Relaxed point defects in CsScZnSe3 (Cmcm)

Each is one defect in a periodic cell, named by the atoms that it adds and removes. Nearby atoms may have rearranged, and its site needn't be the most stable one. Unless it was free, the lattice is the bulk crystal's, which may come from another functional.

As in place of one Se atom (AsCs8Sc8Se23Zn8, charge +1), relaxed in r2SCAN:
48
Lattice="6.0082 -8.0358 0 4.0054 0 -10.5471 10.0136 8.0358 0" pbc="T T T"
Sc 12.427 -0.072 -10.534
Sc 7.602 -0.03 -10.513
Sc 19.934 0.021 -10.539
As 10.001 -1.254 -10.256
Se 14.154 -1.911 -9.978
Se 12.018 6.224 -10.001
Se 5.874 -1.859 -9.947
Zn 10.014 -0.531 -7.951
Se 9.975 -7.133 -7.9
Cs 12.01 -4.1 -7.852
Zn 14.084 -0.651 -7.882
Zn 5.94 -0.595 -7.853
Zn 18.018 -0.61 -7.89
Se 7.916 0.908 -7.89
Se 12.124 0.871 -7.914
Se 16.032 0.872 -7.921
Cs 7.978 -4.091 -7.848
Cs 10.057 3.868 -7.799
Cs 14.011 3.911 -7.817
Se 10.023 -1.764 -5.883
Se 5.985 -1.772 -5.766
Se 14.041 -1.812 -5.786
Se 12.005 6.256 -5.79
Sc 3.963 0.023 -5.257
Sc 8.024 0.015 -5.295
Sc 12.046 0.007 -5.31
Sc 16.016 0.013 -5.272
Se 7.981 -6.202 -4.758
Se 10.036 1.803 -4.777
Se 6.001 1.794 -4.65
Se 14.026 1.805 -4.747
Cs 5.971 -3.858 -2.719
Cs 10.018 -3.922 -2.703
Se 8.12 -0.895 -2.673
Zn 6.011 0.421 -2.692
Zn 10.075 0.63 -2.684
Zn 14.025 0.622 -2.656
Zn 1.94 0.667 -2.664
Cs 8.037 4.117 -2.68
Cs 12.019 4.125 -2.695
Se 3.89 -0.867 -2.647
Se 12.045 -0.875 -2.647
Se 10.004 7.178 -2.623
Se 7.917 -6.152 -0.554
Se 10.106 1.836 -0.566
Se 14.019 1.83 -0.544
Se 6.021 1.162 -0.343
Sc 12.11 0.001 -0.011

As in place of one Se atom (AsCs8Sc8Se23Zn8, atomic moments summing to 0.6 μB), relaxed in r2SCAN:
48
Lattice="6.0082 -8.0358 0 4.0054 0 -10.5471 10.0136 8.0358 0" pbc="T T T"
As 10.004 -1.903 -10.054
Se 6.08 -1.8 -10.008
Se 13.939 -1.799 -10.014
Se 12.013 6.234 -10.015
Zn 10.017 -0.681 -7.988
Se 10.017 -7.175 -7.925
Cs 8.014 -4.139 -7.858
Cs 12.019 -4.138 -7.872
Zn 6.031 -0.596 -7.913
Zn 13.999 -0.602 -7.918
Zn 18.024 -0.615 -7.911
Se 8.028 0.883 -7.913
Se 12.002 0.883 -7.908
Se 16.015 0.863 -7.92
Cs 10.002 3.931 -7.901
Cs 14.029 3.924 -7.898
Se 6.016 -1.783 -5.81
Se 10.017 -1.77 -5.8
Se 14.015 -1.785 -5.811
Se 12.018 6.248 -5.802
Sc 4.014 0.004 -5.271
Sc 8.023 0.013 -5.287
Sc 12.005 0.011 -5.293
Sc 16.016 0.001 -5.278
Se 8.007 -6.241 -4.753
Se 6.006 1.806 -4.753
Se 10.017 1.807 -4.739
Se 14.02 1.795 -4.738
Cs 6.011 -3.925 -2.674
Cs 10.001 -3.906 -2.657
Cs 8.017 4.126 -2.655
Se 4.013 -0.852 -2.643
Se 12.012 -0.876 -2.631
Se 8.019 -0.849 -2.637
Zn 2.006 0.619 -2.646
Zn 6.017 0.626 -2.646
Zn 10.022 0.625 -2.635
Zn 14.016 0.601 -2.64
Cs 12.032 4.121 -2.639
Se 10.02 7.163 -2.634
Se 6.011 1.85 -0.555
Se 8.011 -6.231 -0.543
Se 10.027 1.81 -0.531
Se 14.025 1.778 -0.529
Sc 0.017 -0.005 -0.004
Sc 4.051 0.047 0.001
Sc 7.965 0.047 -0.003
Sc 12.004 -0.008 -0.009

As in place of one Se atom (AsCs8Sc8Se23Zn8, charge +3), loosely relaxed in r2SCAN:
48
Lattice="6.0082 -8.0358 0 4.0054 0 -10.5471 10.0136 8.0358 0" pbc="T T T"
Sc 8.002 0.067 -10.434
Se 14.036 -1.73 -10.086
Se 12.074 6.296 -10.076
Se 9.99 -1.72 -10.026
Se 5.888 -1.678 -9.937
Cs 8.018 -4.072 -8.158
Cs 12.057 -3.974 -8.101
Zn 17.748 -0.852 -7.951
Zn 14 -0.566 -7.989
Se 16.076 0.888 -7.958
Cs 9.965 3.867 -8.018
Cs 14.005 3.89 -8.007
Zn 10.023 -0.576 -7.917
Se 12.003 0.92 -7.941
Zn 6.197 -0.772 -7.806
Se 7.937 0.908 -7.835
As 10.08 -6.433 -6.354
Se 14.005 -1.778 -5.894
Se 11.943 6.095 -5.874
Se 6.119 -1.998 -5.793
Se 10.052 -1.806 -5.84
Sc 15.917 -0.038 -5.421
Sc 8.14 -0.091 -5.255
Sc 12.022 0.048 -5.327
Sc 4.036 -0.658 -4.999
Se 8.174 -6.256 -4.825
Se 9.967 1.793 -4.788
Se 14.088 1.824 -4.813
Se 5.877 1.748 -4.734
Se 10.052 7.172 -2.788
Se 7.985 -0.824 -2.659
Se 12.036 -0.822 -2.699
Zn 2.118 0.536 -2.664
Zn 10.01 0.651 -2.66
Zn 14.019 0.659 -2.717
Cs 11.977 4.009 -2.669
Cs 6.086 -3.964 -2.604
Cs 10.025 -3.819 -2.598
Zn 5.893 0.48 -2.562
Cs 7.987 4.138 -2.646
Se 3.968 -1.074 -2.437
Se 7.992 -6.245 -0.604
Se 5.954 1.825 -0.587
Se 10.023 1.832 -0.562
Se 14.084 1.798 -0.573
Sc 16.009 -0.015 -0.336
Sc 12.005 0.038 -0.111
Sc 8.017 0.064 -0.007

As in place of one Se atom (AsCs8Sc8Se23Zn8, charge +2, atomic moments summing to 0.6 μB), loosely relaxed in r2SCAN:
48
Lattice="6.0082 -8.0358 0 4.0054 0 -10.5471 10.0136 8.0358 0" pbc="T T T"
Sc 12.011 0.019 -10.501
Sc 8.043 0.161 -10.464
Se 11.951 6.257 -10.177
Se 9.885 -1.757 -9.995
Se 13.986 -1.79 -10.04
Se 5.596 -1.41 -9.557
As 4.241 0.317 -8.241
Cs 12.023 -4.111 -7.953
Zn 17.96 -0.779 -8.016
Se 16.098 0.844 -7.973
Cs 10.036 3.935 -7.971
Cs 8.047 -4.147 -7.856
Zn 10.05 -0.628 -7.879
Zn 14.042 -0.617 -7.939
Se 12.035 0.865 -7.905
Cs 14.02 3.853 -7.864
Se 8.137 0.973 -7.823
Zn 6.351 -0.501 -7.387
Se 12.065 6.196 -5.876
Se 10.073 -1.819 -5.792
Se 14.069 -1.808 -5.85
Se 6.138 -1.948 -5.587
Sc 16.043 -0.001 -5.374
Sc 12.064 -0.015 -5.289
Sc 4.08 -0.186 -5.092
Sc 8.149 -0.047 -5.082
Se 8.144 -6.341 -4.86
Se 6.012 1.672 -4.753
Se 14.072 1.8 -4.81
Se 10.058 1.778 -4.721
Cs 11.982 4.096 -2.77
Se 10.017 7.178 -2.751
Cs 10.03 -3.922 -2.712
Se 12.018 -0.869 -2.668
Zn 2.033 0.632 -2.687
Zn 13.968 0.645 -2.728
Cs 7.986 4.093 -2.7
Cs 6.038 -3.939 -2.615
Zn 5.994 0.567 -2.6
Zn 10.035 0.64 -2.598
Se 3.966 -0.931 -2.503
Se 8.039 -0.871 -2.541
Se 7.971 -6.19 -0.6
Se 13.919 1.886 -0.625
Se 5.986 1.833 -0.539
Se 9.983 1.825 -0.51
Sc 15.826 0.161 -0.35
Sc 11.944 0.001 -0.064

As in place of one Se atom (AsCs16Sc16Se47Zn16, charge -1), relaxed in r2SCAN:
96
Lattice="8.0109 0 -10.5471 -8.0109 0 -10.5471 0 16.0715 0" pbc="T T T"
Sc -0.004 0.039 -20.968
Se 0.002 6.239 -20.561
As -0.004 0.956 -18.458
Zn 0.009 7.422 -18.458
Se -1.993 8.917 -18.458
Cs 0 12.001 -18.457
Zn -1.893 15.502 -18.457
Zn 1.887 15.503 -18.458
Se 0.004 6.239 -16.355
Se -2.022 14.262 -16.351
Se 2.015 14.261 -16.353
Sc -0.004 0.039 -15.947
Sc -2 8.038 -15.821
Sc 2.005 8.038 -15.821
Sc 3.988 16.062 -15.83
Se -2.03 1.806 -15.271
Se 2.018 1.806 -15.269
Se -4.005 9.838 -15.286
Se 0.001 9.838 -15.287
Se 4.007 9.838 -15.286
Zn -2.007 0.597 -13.184
Zn 1.98 0.595 -13.183
Zn 6.002 0.598 -13.183
Cs -4.008 4.087 -13.185
Cs -0.002 4.082 -13.191
Cs 4.002 4.088 -13.183
Se -6.006 7.161 -13.184
Se -2 7.161 -13.184
Se 2.004 7.161 -13.184
Zn -4.003 8.652 -13.184
Zn 0.002 8.653 -13.185
Zn 4.008 8.652 -13.184
Cs -6.013 12.188 -13.173
Cs -2.003 12.187 -13.195
Cs 1.998 12.187 -13.195
Cs 6.009 12.187 -13.173
Se -4.015 15.19 -13.184
Se -0.011 15.198 -13.174
Se 3.996 15.19 -13.183
Se -5.992 1.807 -11.1
Se -2.006 1.796 -11.075
Se 1.997 1.796 -11.076
Se 5.982 1.806 -11.096
Se -4.002 9.838 -11.081
Se 0.002 9.84 -11.083
Se 4.008 9.838 -11.082
Sc -0.005 16.059 -10.566
Sc -6.006 8.038 -10.547
Sc -2 8.038 -10.547
Sc 2.005 8.039 -10.547
Sc 6.011 8.038 -10.547
Sc -4.023 16.062 -10.538
Sc 4.011 16.061 -10.536
Se -4.002 6.24 -10.013
Se 0.002 6.236 -10.011
Se 4.006 6.24 -10.012
Se -5.997 14.26 -10.016
Se -2.007 14.256 -10.014
Se 1.994 14.254 -10.012
Se 5.988 14.262 -10.017
Se 3.996 0.849 -7.91
Se -4.009 0.854 -7.911
Se -0.01 0.857 -7.91
Cs -5.999 3.881 -7.911
Cs -2.006 3.881 -7.91
Cs 2.006 3.879 -7.91
Cs 5.997 3.879 -7.91
Zn -4 7.426 -7.911
Zn 0.009 7.426 -7.911
Zn 4.018 7.429 -7.911
Se -6.003 8.916 -7.911
Se -1.997 8.916 -7.911
Se 2.01 8.917 -7.911
Cs -4.017 11.993 -7.91
Cs -0.001 11.974 -7.91
Cs 4.014 11.996 -7.91
Zn -2.02 15.45 -7.91
Zn 1.993 15.451 -7.91
Se -4 6.24 -5.808
Se 0.004 6.237 -5.81
Se 4.008 6.241 -5.809
Se -2.005 14.256 -5.807
Se 1.995 14.254 -5.809
Sc -2 8.038 -5.274
Sc 2.005 8.039 -5.274
Sc -0.005 16.059 -5.255
Sc 4.011 16.061 -5.285
Se -2.008 1.796 -4.746
Se 1.995 1.796 -4.744
Se 0.001 9.84 -4.738
Zn 1.98 0.594 -2.637
Cs -0.002 4.082 -2.63
Se -2 7.161 -2.637
Zn 0.002 8.653 -2.636
Se -0.012 15.199 -2.646
Se 0.003 9.838 -0.534
